Relaxed structures: P63/mmc AuSn(0001) on Pnma TiSi(001)

3 cells of AuSn(0001) on 2 of TiSi(001), with [01-10] along [010]; the film is strained by +0.0% and −3.4% in the plane and +2.1% along its normal. The learned potential PET-MAD placed the film on the substrate, for up to three pairs of terminations. DFT then relaxed up to 6 Å on each side of the interface, with the rest of the substrate held and the rest of the film rigid, and the same atoms of each slab alone.

The interface (15 Au, 20 Si, 15 Sn and 20 Ti atoms), relaxed in r2SCAN+rVV10:
70
Lattice="-7.2539 0 0 -3.6269 -6.4998 0 0 0 38.4" pbc="T T F"
Si -8.162 -6.284 6.514
Si -4.535 -6.284 6.514
Ti -6.35 -4.592 6.612
Ti -2.723 -4.592 6.612
Si -8.163 -2.946 7.438
Si -4.536 -2.946 7.438
Ti -6.349 -1.117 7.674
Ti -2.722 -1.117 7.674
Ti -8.162 -5.337 8.961
Ti -4.535 -5.337 8.961
Si -6.348 -3.519 8.996
Si -2.721 -3.519 8.996
Ti -8.161 -2.097 10.121
Ti -4.534 -2.097 10.121
Si -6.348 -0.286 10.072
Si -2.721 -0.286 10.072
Ti -6.347 -4.393 11.409
Ti -2.72 -4.393 11.409
Si -8.161 -6.214 11.492
Si -4.534 -6.214 11.492
Si -8.161 -2.964 12.542
Si -4.534 -2.964 12.542
Ti -6.346 -1.153 12.614
Ti -2.721 -1.155 12.61
Ti -8.158 -5.345 13.909
Ti -4.534 -5.349 13.908
Si -6.346 -3.532 13.995
Si -2.72 -3.533 13.983
Si -6.341 -0.296 15.009
Si -2.729 -0.297 15.003
Ti -8.163 -2.126 15.144
Ti -4.527 -2.118 15.142
Si -4.542 -6.264 16.384
Si -8.163 -6.228 16.426
Ti -6.345 -4.359 16.424
Ti -2.714 -4.348 16.391
Ti -6.329 -1.197 17.535
Ti -2.762 -1.19 17.549
Si -8.144 -3.011 17.654
Si -4.549 -2.959 17.664
Au -4.329 -5.264 18.576
Au -8.283 -5.394 18.744
Au -1.035 -1.47 19.578
Sn -2.797 -3.497 20.232
Sn -5.672 -1.117 20.371
Sn -6.103 -5.378 20.632
Au -8.636 -5.346 21.865
Au -4.926 -3.191 21.974
Au -1.33 -0.908 22.145
Sn -7.408 -3.16 23.346
Sn -3.806 -0.959 23.438
Sn -3.7 -5.273 23.463
Au -8.54 -5.29 24.863
Au -4.913 -3.124 24.863
Au -1.286 -0.957 24.863
Sn -6.085 -5.29 26.288
Sn -2.458 -3.124 26.288
Sn -6.085 -0.957 26.288
Au -8.545 -5.289 27.712
Au -4.918 -3.123 27.712
Au -1.292 -0.956 27.712
Sn -3.744 -5.288 29.172
Sn -7.37 -3.122 29.172
Sn -3.744 -0.955 29.172
Au -8.53 -5.286 30.639
Au -4.903 -3.12 30.639
Au -1.276 -0.953 30.639
Sn -6.072 -5.287 31.919
Sn -2.445 -3.12 31.919
Sn -6.072 -0.954 31.919

The strained slab of P63/mmc AuSn(0001) alone (15 Au and 15 Sn atoms), relaxed in r2SCAN+rVV10:
30
Lattice="-7.2539 0 0 -3.6269 -6.4998 0 0 0 26.88" pbc="T T F"
Au -3.672 -5.505 6.889
Au -8.222 -5.545 7.33
Au -1.438 -1.315 7.398
Sn -2.66 -3.42 8.372
Sn -5.89 -5.251 8.502
Sn -6.109 -1.023 8.619
Au -4.894 -3.129 9.964
Au -8.658 -5.219 10.12
Au -1.28 -0.801 10.149
Sn -7.372 -3.067 11.408
Sn -3.789 -0.923 11.41
Sn -3.771 -5.215 11.575
Au -8.57 -5.251 12.931
Au -4.943 -3.085 12.931
Au -1.316 -0.918 12.931
Sn -6.115 -5.251 14.356
Sn -2.488 -3.085 14.356
Sn -6.115 -0.918 14.356
Au -8.575 -5.25 15.78
Au -4.948 -3.083 15.78
Au -1.321 -0.917 15.78
Sn -3.773 -5.249 17.239
Sn -7.4 -3.083 17.239
Sn -3.773 -0.916 17.239
Au -8.56 -5.247 18.707
Au -4.933 -3.08 18.707
Au -1.306 -0.914 18.707
Sn -6.102 -5.248 19.987
Sn -2.475 -3.081 19.987
Sn -6.102 -0.914 19.987

The interface (15 Au, 20 Si, 15 Sn and 20 Ti atoms), relaxed in r2SCAN+rVV10:
70
Lattice="-7.2539 0 0 -3.6269 -6.4998 0 0 0 40.32" pbc="T T F"
Si -8.162 -6.284 7.302
Si -4.535 -6.284 7.302
Ti -6.35 -4.592 7.401
Ti -2.723 -4.592 7.401
Si -8.163 -2.946 8.227
Si -4.536 -2.946 8.227
Ti -6.349 -1.117 8.462
Ti -2.722 -1.117 8.462
Ti -8.162 -5.337 9.75
Ti -4.535 -5.337 9.75
Si -6.348 -3.519 9.785
Si -2.721 -3.519 9.785
Ti -8.161 -2.097 10.91
Ti -4.534 -2.097 10.91
Si -6.348 -0.286 10.861
Si -2.721 -0.286 10.861
Ti -6.347 -4.393 12.198
Ti -2.72 -4.393 12.198
Si -8.161 -6.214 12.28
Si -4.534 -6.214 12.28
Si -8.161 -2.964 13.33
Si -4.534 -2.964 13.33
Ti -2.718 -1.151 13.404
Ti -6.346 -1.148 13.407
Ti -8.172 -5.354 14.688
Ti -4.538 -5.353 14.692
Si -6.354 -3.534 14.779
Si -2.729 -3.533 14.786
Si -6.356 -0.283 15.821
Si -2.728 -0.276 15.805
Ti -8.176 -2.093 15.895
Ti -4.552 -2.11 15.94
Ti -6.342 -4.369 17.18
Ti -2.727 -4.373 17.199
Si -8.168 -6.204 17.251
Si -4.536 -6.213 17.291
Si -8.184 -3.009 18.333
Ti -2.753 -1.19 18.294
Si -4.55 -3.023 18.44
Ti -6.386 -1.206 18.353
Sn -9.259 -5.396 19.946
Sn -5.823 -5.023 19.95
Au -4.506 -1.481 20.487
Sn -1.649 -1.856 20.81
Au -4.009 -6.062 21.698
Au -7.675 -4.155 21.78
Sn -6.181 -1.914 22.741
Sn -6.496 -6.36 23.191
Sn -2.823 -4.129 23.272
Au -3.91 -6.473 24.485
Au -7.538 -4.126 24.542
Au -4 -2.009 24.467
Sn -8.749 -6.369 25.934
Sn -5.122 -4.203 25.934
Sn -1.495 -2.036 25.934
Au -3.95 -6.369 27.361
Au -7.577 -4.202 27.361
Au -3.95 -2.036 27.361
Sn -6.403 -6.366 28.804
Sn -2.776 -4.199 28.804
Sn -6.403 -2.032 28.804
Au -3.94 -6.364 30.202
Au -7.567 -4.197 30.202
Au -3.94 -2.03 30.202
Sn -8.757 -6.368 31.841
Sn -5.13 -4.201 31.841
Sn -1.503 -2.034 31.841
Au -3.965 -6.369 33.067
Au -7.592 -4.202 33.067
Au -3.965 -2.035 33.067

The strained slab of P63/mmc AuSn(0001) alone (15 Au and 15 Sn atoms), relaxed in r2SCAN+rVV10:
30
Lattice="-7.2539 0 0 -3.6269 -6.4998 0 0 0 25.92" pbc="T T F"
Sn -8.782 -6.354 6.606
Sn -5.157 -4.188 6.606
Sn -1.53 -2.022 6.606
Au -3.986 -6.355 7.898
Au -7.613 -4.189 7.9
Au -3.986 -2.022 7.9
Sn -6.446 -6.349 9.331
Sn -2.82 -4.183 9.331
Sn -6.447 -2.015 9.332
Au -4 -6.351 10.801
Au -7.626 -4.184 10.802
Au -3.999 -2.017 10.802
Sn -8.801 -6.358 12.215
Sn -5.174 -4.192 12.215
Sn -1.547 -2.025 12.215
Au -4.002 -6.358 13.642
Au -7.629 -4.191 13.642
Au -4.002 -2.025 13.642
Sn -6.455 -6.354 15.084
Sn -2.828 -4.188 15.084
Sn -6.455 -2.021 15.084
Au -3.992 -6.353 16.483
Au -7.619 -4.186 16.483
Au -3.992 -2.019 16.483
Sn -8.809 -6.357 18.121
Sn -5.182 -4.19 18.121
Sn -1.555 -2.023 18.121
Au -4.017 -6.358 19.348
Au -7.644 -4.191 19.348
Au -4.017 -2.024 19.348
